Relaxed structures from a DFT study of cyclo[C(CH2CH3)CH2CH2CH2CH2] adsorbed on Rh(211)

They can include metastable forms and reference structures, such as a clean host or a free molecule. Learned potentials proposed many of the starting structures, and made any amorphous part.

A slab (C7H13Rh72), relaxed in rev-vdW-DF2 with the first 36 atoms held:
92
Lattice="10.4379 0 0 -2.0876 10.227 0 0 0 25" pbc="T T F"
Rh 9.394 0.852 6
Rh 7.307 2.557 6
Rh 5.219 4.261 6
Rh 3.131 5.966 6
Rh 1.044 7.67 6
Rh -1.044 9.375 6
Rh 3.479 0 6.778
Rh 1.392 1.704 6.778
Rh -0.696 3.409 6.778
Rh 7.654 5.114 6.778
Rh 5.567 6.818 6.778
Rh 3.479 8.523 6.778
Rh 5.915 0.852 7.556
Rh 3.827 2.557 7.556
Rh 1.74 4.261 7.556
Rh -0.348 5.966 7.556
Rh 8.002 7.67 7.556
Rh 5.915 9.375 7.556
Rh 0 0 8.334
Rh 8.35 1.704 8.334
Rh 6.263 3.409 8.334
Rh 4.175 5.114 8.334
Rh 2.088 6.818 8.334
Rh 0 8.523 8.334
Rh 2.436 0.852 9.112
Rh 0.348 2.557 9.112
Rh 8.698 4.261 9.112
Rh 6.611 5.966 9.112
Rh 4.523 7.67 9.112
Rh 2.436 9.375 9.112
Rh 6.959 0 9.89
Rh 4.871 1.704 9.89
Rh 2.783 3.409 9.89
Rh 0.696 5.114 9.89
Rh -1.392 6.818 9.89
Rh 6.959 8.523 9.89
Rh 9.383 0.839 10.658
Rh 7.295 2.543 10.658
Rh 5.208 4.244 10.657
Rh 3.123 5.95 10.655
Rh 1.031 7.658 10.655
Rh -1.058 9.361 10.654
Rh 1.373 1.682 11.397
Rh 9.725 3.388 11.396
Rh 7.636 5.09 11.398
Rh 5.551 6.795 11.394
Rh 3.458 8.496 11.396
Rh 1.373 10.207 11.393
Rh 5.912 0.852 12.178
Rh 3.813 2.564 12.197
Rh 1.742 4.266 12.178
Rh -0.345 5.97 12.18
Rh 8.009 7.66 12.19
Rh 5.914 9.373 12.178
Rh 8.347 1.701 13.042
Rh 6.262 3.409 13.045
Rh 4.176 5.12 13.038
Rh 2.081 6.808 13.031
Rh 0.003 8.521 13.03
Rh 8.35 10.224 13.044
Rh 2.43 0.833 13.692
Rh 0.338 2.542 13.688
Rh 8.69 4.252 13.693
Rh 6.597 5.957 13.696
Rh 4.515 7.662 13.695
Rh 2.43 9.365 13.693
Rh 4.844 1.65 14.416
Rh 2.759 3.363 14.427
Rh 9.005 6.784 14.426
Rh 6.914 8.483 14.416
Rh 4.835 10.181 14.416
Rh 0.653 5.059 14.469
H 0.852 7.945 15.778
H 0.049 2.26 16.157
H 8.691 3.717 16.211
H 2.719 6.252 16.296
H 2.18 3.364 16.42
C 0.853 5.185 16.559
H -1.214 6.017 16.669
C 1.222 7.739 16.799
C 1.802 6.33 16.908
C 1.333 3.809 17.024
H 1.99 8.494 17.025
C 0.096 2.895 17.066
C 9.311 3.846 17.12
C -0.549 5.271 17.165
H 0.383 7.894 17.495
H 0.134 2.205 17.921
H 8.655 3.643 17.978
H 1.785 3.917 18.032
H 2.131 6.165 17.956
H -0.451 5.624 18.214

A slab (C7H13Rh72), relaxed in rev-vdW-DF2 with the first 36 atoms held:
92
Lattice="10.4379 0 0 -2.0876 10.227 0 0 0 25" pbc="T T F"
Rh 9.394 0.852 6
Rh 7.307 2.557 6
Rh 5.219 4.261 6
Rh 3.131 5.966 6
Rh 1.044 7.67 6
Rh -1.044 9.375 6
Rh 3.479 0 6.778
Rh 1.392 1.704 6.778
Rh -0.696 3.409 6.778
Rh 7.654 5.114 6.778
Rh 5.567 6.818 6.778
Rh 3.479 8.523 6.778
Rh 5.915 0.852 7.556
Rh 3.827 2.557 7.556
Rh 1.74 4.261 7.556
Rh -0.348 5.966 7.556
Rh 8.002 7.67 7.556
Rh 5.915 9.375 7.556
Rh 0 0 8.334
Rh 8.35 1.704 8.334
Rh 6.263 3.409 8.334
Rh 4.175 5.114 8.334
Rh 2.088 6.818 8.334
Rh 0 8.523 8.334
Rh 2.436 0.852 9.112
Rh 0.348 2.557 9.112
Rh 8.698 4.261 9.112
Rh 6.611 5.966 9.112
Rh 4.523 7.67 9.112
Rh 2.436 9.375 9.112
Rh 6.959 0 9.89
Rh 4.871 1.704 9.89
Rh 2.783 3.409 9.89
Rh 0.696 5.114 9.89
Rh -1.392 6.818 9.89
Rh 6.959 8.523 9.89
Rh 9.384 0.837 10.656
Rh 7.297 2.538 10.653
Rh 5.209 4.242 10.656
Rh 3.118 5.951 10.654
Rh 1.033 7.658 10.65
Rh -1.054 9.361 10.657
Rh 1.376 1.68 11.403
Rh 9.728 3.384 11.399
Rh 7.639 5.088 11.394
Rh 5.549 6.794 11.395
Rh 3.462 8.502 11.392
Rh 1.371 10.208 11.401
Rh 5.902 0.861 12.192
Rh 3.804 2.57 12.214
Rh 1.748 4.255 12.184
Rh -0.341 5.957 12.174
Rh 8.001 7.67 12.173
Rh 5.915 9.374 12.177
Rh 8.353 1.703 13.041
Rh 6.265 3.412 13.026
Rh 4.182 5.119 13.018
Rh 2.096 6.817 13.036
Rh 0 8.509 13.036
Rh 8.348 10.225 13.044
Rh 2.422 0.83 13.694
Rh 0.34 2.553 13.701
Rh 8.685 4.246 13.693
Rh 6.609 5.957 13.694
Rh 4.524 7.657 13.695
Rh 2.436 9.348 13.687
Rh 4.885 1.631 14.425
Rh 0.634 5.106 14.403
Rh 9.007 6.772 14.409
Rh 6.931 8.473 14.417
Rh 4.849 10.168 14.412
Rh 2.822 3.365 14.548
H 2.511 4.863 15.577
H 2.162 0.193 15.857
H 5.543 4.226 15.863
H 5.079 1.887 16.441
C 3.055 2.883 16.583
C 2.771 4.351 16.668
H 4.195 6.045 16.734
H 1.019 2.222 16.797
C 2.256 0.454 16.935
C 5.172 4.069 16.892
C 4.507 2.688 17.004
C 2.02 1.94 17.168
H 1.834 4.594 17.191
C 4.033 5.055 17.187
H 3.258 0.131 17.256
H -0.58 10.074 17.465
H 6.03 4.187 17.568
H 4.529 2.308 18.047
H 2.008 2.129 18.263
H 3.913 5.195 18.275

A slab (C7H13Rh72), relaxed in rev-vdW-DF2 with the first 36 atoms held:
92
Lattice="10.4379 0 0 -2.0876 10.227 0 0 0 25" pbc="T T F"
Rh 9.394 0.852 6
Rh 7.307 2.557 6
Rh 5.219 4.261 6
Rh 3.131 5.966 6
Rh 1.044 7.67 6
Rh -1.044 9.375 6
Rh 3.479 0 6.778
Rh 1.392 1.704 6.778
Rh -0.696 3.409 6.778
Rh 7.654 5.114 6.778
Rh 5.567 6.818 6.778
Rh 3.479 8.523 6.778
Rh 5.915 0.852 7.556
Rh 3.827 2.557 7.556
Rh 1.74 4.261 7.556
Rh -0.348 5.966 7.556
Rh 8.002 7.67 7.556
Rh 5.915 9.375 7.556
Rh 0 0 8.334
Rh 8.35 1.704 8.334
Rh 6.263 3.409 8.334
Rh 4.175 5.114 8.334
Rh 2.088 6.818 8.334
Rh 0 8.523 8.334
Rh 2.436 0.852 9.112
Rh 0.348 2.557 9.112
Rh 8.698 4.261 9.112
Rh 6.611 5.966 9.112
Rh 4.523 7.67 9.112
Rh 2.436 9.375 9.112
Rh 6.959 0 9.89
Rh 4.871 1.704 9.89
Rh 2.783 3.409 9.89
Rh 0.696 5.114 9.89
Rh -1.392 6.818 9.89
Rh 6.959 8.523 9.89
Rh -1.054 9.357 10.649
Rh 9.38 0.837 10.655
Rh 7.293 2.543 10.659
Rh 5.205 4.248 10.652
Rh 3.12 5.954 10.658
Rh 1.034 7.656 10.658
Rh 1.373 1.68 11.392
Rh 9.724 3.388 11.391
Rh 7.634 5.091 11.395
Rh 5.546 6.799 11.395
Rh 3.462 8.503 11.403
Rh 1.377 10.202 11.397
Rh 5.922 0.844 12.196
Rh 3.831 2.548 12.178
Rh 1.737 4.262 12.173
Rh -0.348 5.962 12.175
Rh 7.994 7.669 12.18
Rh 5.903 9.386 12.202
Rh 0.003 0.001 13.01
Rh 8.343 1.692 13.035
Rh 6.264 3.41 13.029
Rh 4.174 5.11 13.042
Rh -0.005 8.519 13.04
Rh 2.089 6.816 13.05
Rh 2.418 0.839 13.691
Rh 0.336 2.545 13.689
Rh 8.691 4.242 13.693
Rh 6.603 5.95 13.691
Rh 4.521 7.648 13.694
Rh 2.41 9.368 13.697
Rh 4.804 1.702 14.41
Rh 2.734 3.367 14.406
Rh 0.656 5.061 14.417
Rh 9.017 6.76 14.408
Rh 6.973 8.458 14.421
Rh 4.893 10.214 14.543
H 7.833 2.743 15.919
H 9.961 0.69 15.99
H 3.925 9.574 16.046
H 7.278 9.243 16.234
H 5.459 2.284 16.26
C 7.843 0.583 16.365
C 9.255 0.089 16.588
C 7.583 2.044 16.737
C 4.613 9.987 16.909
C 6.113 2.097 17.16
H 4.922 9.053 17.402
H 8.227 2.32 17.593
H 4.763 0.443 17.75
C 5.83 0.711 17.747
H 5.877 2.924 17.845
C 9.701 0.056 18.059
H -1.814 9.856 18.132
H 9.733 1.068 18.488
H 6.938 9.669 18.673
H 6.192 0.67 18.789

A slab (C7H13Rh72), relaxed in rev-vdW-DF2 with the first 36 atoms held:
92
Lattice="10.4379 0 0 -2.0876 10.227 0 0 0 25" pbc="T T F"
Rh 9.394 0.852 6
Rh 7.307 2.557 6
Rh 5.219 4.261 6
Rh 3.131 5.966 6
Rh 1.044 7.67 6
Rh -1.044 9.375 6
Rh 3.479 0 6.778
Rh 1.392 1.704 6.778
Rh -0.696 3.409 6.778
Rh 7.654 5.114 6.778
Rh 5.567 6.818 6.778
Rh 3.479 8.523 6.778
Rh 5.915 0.852 7.556
Rh 3.827 2.557 7.556
Rh 1.74 4.261 7.556
Rh -0.348 5.966 7.556
Rh 8.002 7.67 7.556
Rh 5.915 9.375 7.556
Rh 0 0 8.334
Rh 8.35 1.704 8.334
Rh 6.263 3.409 8.334
Rh 4.175 5.114 8.334
Rh 2.088 6.818 8.334
Rh 0 8.523 8.334
Rh 2.436 0.852 9.112
Rh 0.348 2.557 9.112
Rh 8.698 4.261 9.112
Rh 6.611 5.966 9.112
Rh 4.523 7.67 9.112
Rh 2.436 9.375 9.112
Rh 6.959 0 9.89
Rh 4.871 1.704 9.89
Rh 2.783 3.409 9.89
Rh 0.696 5.114 9.89
Rh -1.392 6.818 9.89
Rh 6.959 8.523 9.89
Rh 9.378 0.836 10.656
Rh 7.291 2.542 10.652
Rh 5.207 4.248 10.656
Rh 3.121 5.952 10.657
Rh 1.034 7.656 10.653
Rh -1.053 9.358 10.655
Rh 1.374 1.682 11.392
Rh 9.723 3.388 11.391
Rh 7.632 5.094 11.396
Rh 5.549 6.795 11.4
Rh 3.466 8.499 11.397
Rh 1.377 10.203 11.392
Rh 5.928 0.839 12.192
Rh 3.828 2.555 12.176
Rh 1.742 4.259 12.173
Rh -0.357 5.971 12.174
Rh 7.994 7.68 12.192
Rh 5.938 9.353 12.23
Rh 0.008 0.006 13.015
Rh 8.359 1.71 13.02
Rh 6.263 3.404 13.039
Rh 2.081 6.815 13.041
Rh -0.005 8.525 13.038
Rh 4.174 5.11 13.051
Rh 2.425 0.849 13.692
Rh 0.345 2.554 13.688
Rh 8.689 4.242 13.69
Rh 6.603 5.944 13.695
Rh 4.492 7.645 13.687
Rh 2.408 9.365 13.688
Rh 4.818 1.668 14.409
Rh 2.744 3.369 14.416
Rh 0.66 5.067 14.408
Rh 9.044 6.741 14.411
Rh 4.8 10.22 14.432
Rh 6.907 8.543 14.544
H 7.622 7.518 15.859
H -0.035 0.51 16.031
H 8.887 1.4 16.098
H 4.548 7.477 16.282
H 4.349 9.917 16.334
C 6.595 9.509 16.426
C 9.45 0.584 16.584
C 7.266 8.233 16.82
C 5.169 9.442 16.966
C 4.89 7.956 17.22
H 8.262 8.365 17.266
H 6.356 6.313 17.44
C 6.263 7.394 17.621
H 5.11 10.034 17.899
C 9.742 0.956 18.045
H 4.114 7.786 17.979
H -0.098 1.878 18.079
H 10.315 0.167 18.557
H 8.821 1.135 18.619
H 6.451 7.575 18.693

A slab (C7H13Rh72), relaxed in rev-vdW-DF2 with the first 36 atoms held:
92
Lattice="10.4379 0 0 -2.0876 10.227 0 0 0 25" pbc="T T F"
Rh 9.394 0.852 6
Rh 7.307 2.557 6
Rh 5.219 4.261 6
Rh 3.131 5.966 6
Rh 1.044 7.67 6
Rh -1.044 9.375 6
Rh 3.479 0 6.778
Rh 1.392 1.704 6.778
Rh -0.696 3.409 6.778
Rh 7.654 5.114 6.778
Rh 5.567 6.818 6.778
Rh 3.479 8.523 6.778
Rh 5.915 0.852 7.556
Rh 3.827 2.557 7.556
Rh 1.74 4.261 7.556
Rh -0.348 5.966 7.556
Rh 8.002 7.67 7.556
Rh 5.915 9.375 7.556
Rh 0 0 8.334
Rh 8.35 1.704 8.334
Rh 6.263 3.409 8.334
Rh 4.175 5.114 8.334
Rh 2.088 6.818 8.334
Rh 0 8.523 8.334
Rh 2.436 0.852 9.112
Rh 0.348 2.557 9.112
Rh 8.698 4.261 9.112
Rh 6.611 5.966 9.112
Rh 4.523 7.67 9.112
Rh 2.436 9.375 9.112
Rh 6.959 0 9.89
Rh 4.871 1.704 9.89
Rh 2.783 3.409 9.89
Rh 0.696 5.114 9.89
Rh -1.392 6.818 9.89
Rh 6.959 8.523 9.89
Rh 9.381 0.841 10.655
Rh 7.292 2.544 10.653
Rh 5.208 4.248 10.658
Rh 3.12 5.952 10.657
Rh 1.034 7.654 10.653
Rh -1.052 9.36 10.654
Rh 1.37 1.677 11.399
Rh 9.724 3.389 11.395
Rh 7.634 5.091 11.399
Rh 5.551 6.796 11.398
Rh 3.46 8.499 11.396
Rh 1.376 10.205 11.395
Rh 5.922 0.84 12.191
Rh 3.826 2.554 12.178
Rh 1.738 4.26 12.178
Rh -0.36 5.971 12.19
Rh 8.007 7.672 12.179
Rh 5.915 9.378 12.177
Rh 8.352 1.709 13.026
Rh 6.263 3.408 13.045
Rh 4.17 5.11 13.039
Rh 2.088 6.818 13.046
Rh 0.003 8.525 13.028
Rh 8.337 10.211 13.034
Rh 2.427 0.84 13.697
Rh 0.337 2.545 13.698
Rh 8.695 4.249 13.695
Rh 6.605 5.954 13.696
Rh 4.509 7.664 13.69
Rh 2.426 9.367 13.696
Rh 4.825 1.669 14.415
Rh 2.746 3.363 14.416
Rh 0.669 5.061 14.416
Rh 9.04 6.789 14.428
Rh 4.845 10.212 14.428
Rh 6.907 8.46 14.467
H -0.789 9.93 15.824
H 10.063 1.289 15.901
H 6.281 5.793 15.981
H 7.935 0.289 16.245
H -1.383 7.694 16.415
C 7.017 8.621 16.553
C 10.046 0.671 16.821
H 5.034 7.8 16.831
C -1.315 9.877 16.797
C 6.664 10.07 16.894
C 6.395 6.13 17.034
C 8.482 8.491 16.971
C 6.062 7.609 17.189
H 7.427 5.898 17.338
H 5.712 5.51 17.634
H -0.562 10.076 17.573
H 10.118 1.368 17.668
H 6.219 10.102 17.909
H 8.523 8.157 18.029
H 6.05 7.845 18.276
